Relaxed structures: C2/c SrGeO3(11-1) on Pnma MoO3(100)

1 cell of SrGeO3(11-1) on 6 of MoO3(100), with [1-10] along [010]; the film is strained by +3.6% and +2.1% in the plane and −1.6% along its normal. The learned potential PET-MAD placed the film on the substrate, for up to three pairs of terminations. DFT then relaxed up to 6 Å on each side of the interface, with the rest of the substrate held and the rest of the film rigid, and the same atoms of each slab alone.

The interface (24 Ge, 36 Mo, 180 O and 24 Sr atoms), relaxed in r2SCAN+rVV10:
264
Lattice="7.3737 0 0 0 11.7044 0 0 0 57.6" pbc="T T F"
O 0.919 0.112 6.539
O 4.606 0.112 6.539
O 0.919 4.014 6.539
O 4.606 4.014 6.539
O 0.919 7.915 6.539
O 4.606 7.915 6.539
Mo 0.919 0.282 8.196
Mo 4.606 0.282 8.196
Mo 0.919 4.184 8.196
Mo 4.606 4.184 8.196
Mo 0.919 8.085 8.196
Mo 4.606 8.085 8.196
O 0.918 2.015 8.412
O 4.605 2.015 8.412
O 0.918 5.917 8.412
O 4.605 5.917 8.412
O 0.918 9.818 8.412
O 4.605 9.818 8.412
O 2.762 3.886 8.737
O 6.449 3.886 8.737
O 2.762 7.787 8.737
O 6.449 7.787 8.737
O 2.762 11.689 8.737
O 6.449 11.689 8.737
O 0.917 0.001 10.573
O 4.604 0.001 10.573
O 0.917 3.903 10.573
O 4.604 3.903 10.573
O 0.917 7.804 10.573
O 4.604 7.804 10.573
O 2.76 1.88 10.873
O 6.447 1.88 10.873
O 2.76 5.781 10.873
O 6.447 5.781 10.873
O 2.76 9.682 10.873
O 6.447 9.682 10.873
Mo 2.764 3.609 11.101
Mo 6.451 3.609 11.101
Mo 2.764 7.511 11.101
Mo 6.451 7.511 11.101
Mo 2.764 11.412 11.101
Mo 6.451 11.412 11.101
O 2.765 3.767 12.766
O 6.452 3.767 12.766
O 2.765 7.669 12.766
O 6.452 7.669 12.766
O 2.765 11.57 12.766
O 6.452 11.57 12.766
O 0.922 1.817 13.361
O 4.609 1.817 13.361
O 0.922 5.718 13.361
O 4.609 5.718 13.361
O 0.922 9.62 13.361
O 4.609 9.62 13.361
Mo 0.922 1.651 15.027
Mo 4.609 1.651 15.027
Mo 0.922 5.553 15.027
Mo 4.609 5.553 15.027
Mo 0.922 9.454 15.027
Mo 4.609 9.454 15.027
O 0.922 3.819 15.249
O 4.609 3.819 15.249
O 0.922 7.721 15.249
O 4.609 7.721 15.249
O 0.922 11.622 15.249
O 4.609 11.622 15.249
O 2.765 1.95 15.557
O 6.452 1.95 15.557
O 2.765 5.852 15.557
O 6.452 5.852 15.557
O 2.765 9.753 15.557
O 6.452 9.753 15.557
O 0.922 1.951 17.378
O 4.609 1.951 17.378
O 0.922 5.852 17.378
O 4.609 5.852 17.378
O 0.922 9.754 17.378
O 4.609 9.754 17.378
O 2.765 0.082 17.686
O 6.452 0.082 17.686
O 2.765 3.984 17.686
O 6.452 3.984 17.686
O 2.765 7.885 17.686
O 6.452 7.885 17.686
Mo 2.765 2.25 17.908
Mo 6.452 2.25 17.908
Mo 2.765 6.152 17.908
Mo 6.452 6.152 17.908
Mo 2.765 10.053 17.908
Mo 6.452 10.053 17.908
O 2.765 2.085 19.574
O 6.452 2.085 19.574
O 2.765 5.986 19.574
O 6.452 5.986 19.574
O 2.765 9.888 19.574
O 6.452 9.888 19.574
O 0.922 0.134 20.169
O 4.609 0.134 20.169
O 0.922 4.035 20.169
O 4.609 4.035 20.169
O 0.922 7.937 20.169
O 4.609 7.937 20.169
Mo 0.918 0.298 21.831
Mo 4.606 0.298 21.83
Mo 0.926 4.198 21.829
Mo 4.597 4.202 21.833
Mo 0.922 8.096 21.832
Mo 4.619 8.099 21.837
O 4.621 2.027 22.045
O 0.905 2.029 22.059
O 0.929 5.927 22.071
O 4.601 5.93 22.05
O 0.932 9.826 22.06
O 4.601 9.827 22.056
O 2.761 0.016 22.345
O 2.752 3.895 22.361
O 6.457 3.927 22.363
O 2.763 7.788 22.387
O 6.465 7.8 22.368
O 6.45 11.669 22.36
O 4.593 3.874 24.115
O 4.633 7.792 24.133
O 4.602 0.003 24.179
O 0.916 11.698 24.189
O 6.471 1.855 24.285
O 0.926 3.907 24.299
O 0.92 7.784 24.27
O 2.766 9.681 24.408
O 2.755 1.858 24.538
O 6.398 5.732 24.623
O 2.82 5.774 24.572
O 6.455 9.696 24.591
Mo 6.434 3.555 24.662
Mo 2.788 7.506 24.705
Mo 2.756 11.397 24.717
Mo 6.441 11.432 24.705
Mo 2.786 3.596 24.773
Mo 6.444 7.471 24.791
O 6.191 3.453 26.318
O 2.99 7.853 26.337
O 6.408 0.046 26.359
O 2.992 3.728 26.419
O 6.27 7.749 26.423
O 2.746 11.459 26.384
O 1.046 6.088 27.02
Ge 0.472 4.926 28.13
O 0.698 3.222 28.279
O 6.06 5.065 28.383
Sr 5.725 2.376 28.739
Sr 2.152 7.753 28.784
O 3.492 1.229 29.027
O 4.225 6.997 29.471
O 1.282 5.501 29.665
Ge 5.024 5.508 29.741
O 3.078 9.849 29.762
Ge 3.595 11.488 29.937
O 4.36 3.981 30.231
O 5.386 11.275 30.206
Sr 2.045 2.884 30.413
Sr 5.646 8.708 30.666
O 7.04 1.815 30.851
O 6.099 5.987 31.109
O 0.783 7.796 31.055
Ge 0.516 6.075 31.173
O 2.807 0.23 31.511
Ge 6.403 0.337 31.486
O 7.156 10.633 32.131
O 0.893 4.816 32.269
Sr 1.964 9.566 32.421
Sr 5.684 3.679 32.518
O 4.489 8.508 32.702
O 5.334 0.891 32.822
Ge 3.538 0.927 32.998
O 3.18 2.612 32.976
O 4.591 5.513 33.805
Ge 4.207 7.188 33.789
O 2.411 7.211 33.968
O 3.227 11.387 34.156
Sr 2.068 4.43 34.304
Sr 5.793 10.322 34.397
O 6.885 3.352 34.584
O 0.612 9.187 34.712
Ge 1.345 7.757 35.316
O 4.984 7.804 35.29
O 6.884 0.438 35.728
Ge 7.247 2.116 35.715
O 1.671 2.187 35.878
O 0.641 6.315 35.939
Sr 5.736 5.264 36.26
Sr 2.051 11.117 36.262
O 3.453 4.215 36.584
O 2.424 8.345 36.641
Ge 4.222 8.415 36.803
O 4.582 10.093 36.793
O 6.486 2.731 37.227
Ge 2.751 2.771 37.204
O 3.482 1.337 37.803
O 4.585 7.181 37.935
Sr 5.677 0.205 38.125
Sr 2.028 6.097 38.215
O 0.865 10.847 38.361
O 1.685 3.312 38.554
Ge 7.262 3.341 38.731
O 6.886 5.018 38.717
O 0.93 7.927 39.519
Ge 0.546 9.602 39.502
O 6.123 9.625 39.682
O 6.939 2.097 39.869
Sr 5.781 6.844 40.018
Sr 2.131 1.032 40.11
O 3.224 5.766 40.297
O 4.325 11.601 40.425
O 1.323 10.218 41.004
Ge 5.058 10.171 41.03
O 3.223 2.852 41.441
Ge 3.586 4.53 41.429
O 5.383 4.601 41.592
O 4.353 8.729 41.653
Sr 5.764 1.826 41.975
Sr 2.075 7.678 41.973
O 7.166 6.629 42.298
O 6.136 10.759 42.355
O 0.92 0.803 42.507
Ge 0.56 10.829 42.516
O 2.824 5.145 42.94
Ge 6.463 5.185 42.917
O 7.194 3.751 43.517
O 0.924 9.595 43.648
Sr 2.016 2.619 43.838
Sr 5.741 8.511 43.929
O 4.578 1.556 44.075
O 5.398 5.726 44.267
Ge 3.601 5.755 44.444
O 3.225 7.432 44.431
Ge 4.268 0.327 45.25
O 4.645 10.353 45.282
O 2.47 0.35 45.427
O 3.316 4.455 45.548
Sr 2.127 9.243 45.708
Sr 5.848 3.402 45.814
O 7.018 8.069 45.863
O 0.633 2.311 46.086
Ge 1.388 0.914 46.744
O 4.973 1.067 46.734
Ge 7.314 6.894 47.066
O 7.011 5.18 47.224
O 1.729 6.955 47.205
O 0.74 11.151 47.393
Sr 2.176 4.282 47.597
Sr 5.759 10.094 47.901
O 2.375 1.692 48.043
O 3.471 8.967 48.027
Ge 4.17 1.491 48.302
O 4.671 3.127 48.524
O 6.533 7.595 48.502
Ge 2.777 7.473 48.577
O 3.539 5.977 48.89
O 4.269 0.052 49.223
Sr 5.66 5.25 49.449
Sr 2.065 10.564 49.449
O 1.773 8.049 49.919
Ge 7.328 8.03 50.126
O 7.099 9.737 50.075
O 6.797 6.693 51.017

The strained slab of C2/c SrGeO3(11-1) alone (24 Ge, 72 O and 24 Sr atoms), relaxed in r2SCAN+rVV10:
120
Lattice="7.3737 0 0 0 11.7044 0 0 0 38.4" pbc="T T F"
O 1.046 6.194 7.285
Ge 0.495 4.881 8.2
O 0.711 3.171 8.274
O 6.054 4.891 8.416
Sr 5.759 2.352 8.864
Sr 2.145 7.679 8.867
O 3.528 1.165 9.096
O 4.265 6.942 9.439
O 1.28 5.336 9.823
Ge 5.034 5.446 9.752
O 3.133 9.793 9.816
Ge 3.634 11.433 10.021
O 4.356 3.941 10.299
O 5.427 11.235 10.285
Sr 2.058 2.828 10.439
Sr 5.637 8.642 10.726
O 7.064 1.777 10.933
O 6.086 5.964 11.122
O 0.799 7.744 11.103
Ge 0.501 6.027 11.262
O 2.834 0.162 11.588
Ge 6.423 0.302 11.579
O 7.176 10.605 12.232
O 0.796 4.84 12.453
Sr 1.965 9.518 12.511
Sr 5.691 3.674 12.609
O 4.494 8.469 12.775
O 5.34 0.863 12.899
O 3.169 2.574 13.037
Ge 3.542 0.892 13.075
O 4.595 5.487 13.894
Ge 4.211 7.162 13.877
O 2.415 7.185 14.057
O 3.231 11.361 14.244
Sr 2.072 4.404 14.393
Sr 5.797 10.296 14.485
O 6.889 3.326 14.672
O 0.617 9.161 14.8
Ge 1.35 7.731 15.405
O 4.988 7.778 15.379
O 6.889 0.412 15.816
Ge 7.251 2.09 15.804
O 1.675 2.161 15.966
O 0.645 6.289 16.027
Sr 5.741 5.238 16.348
Sr 2.055 11.091 16.35
O 3.458 4.189 16.672
O 2.428 8.319 16.73
Ge 4.226 8.389 16.891
O 4.586 10.067 16.882
Ge 2.755 2.745 17.293
O 6.49 2.705 17.315
O 3.486 1.312 17.892
O 4.59 7.155 18.023
Sr 5.682 0.179 18.213
Sr 2.032 6.071 18.304
O 0.869 10.821 18.45
O 1.689 3.286 18.642
Ge 7.267 3.315 18.819
O 6.89 4.992 18.805
O 0.934 7.901 19.607
Ge 0.55 9.576 19.59
O 6.128 9.599 19.77
O 6.944 2.071 19.958
Sr 5.785 6.818 20.106
Sr 2.136 1.006 20.199
O 3.228 5.74 20.386
O 4.329 11.575 20.514
Ge 5.062 10.145 21.118
O 1.327 10.192 21.092
O 3.227 2.826 21.53
Ge 3.59 4.504 21.517
O 5.387 4.575 21.68
O 4.358 8.703 21.741
Sr 5.768 1.8 22.063
Sr 2.079 7.652 22.061
O 7.17 6.603 22.386
O 6.141 10.733 22.443
O 0.925 0.777 22.595
Ge 0.565 10.803 22.605
O 2.829 5.119 23.028
Ge 6.467 5.159 23.006
O 7.199 3.726 23.605
O 0.929 9.569 23.736
Sr 2.02 2.593 23.927
Sr 5.745 8.485 24.017
O 4.582 1.53 24.163
O 5.402 5.7 24.355
Ge 3.606 5.729 24.532
O 3.229 7.406 24.519
Ge 4.272 0.301 25.339
O 4.65 10.327 25.371
O 2.475 0.324 25.515
O 3.321 4.429 25.636
Sr 2.132 9.217 25.796
Sr 5.853 3.376 25.903
O 7.023 8.043 25.951
O 0.638 2.284 26.175
Ge 1.393 0.888 26.833
O 4.977 1.042 26.822
Ge 7.318 6.868 27.154
O 7.015 5.154 27.312
O 1.733 6.929 27.294
O 0.744 11.125 27.481
Sr 2.181 4.255 27.685
Sr 5.764 10.068 27.989
O 2.379 1.666 28.131
O 3.475 8.941 28.115
Ge 4.174 1.465 28.39
O 4.675 3.101 28.612
O 6.537 7.569 28.59
Ge 2.781 7.447 28.665
O 3.543 5.951 28.978
O 4.274 0.026 29.311
Sr 5.664 5.224 29.537
Sr 2.069 10.538 29.537
O 1.777 8.023 30.008
Ge 7.332 8.004 30.214
O 7.103 9.711 30.163
O 6.801 6.667 31.105
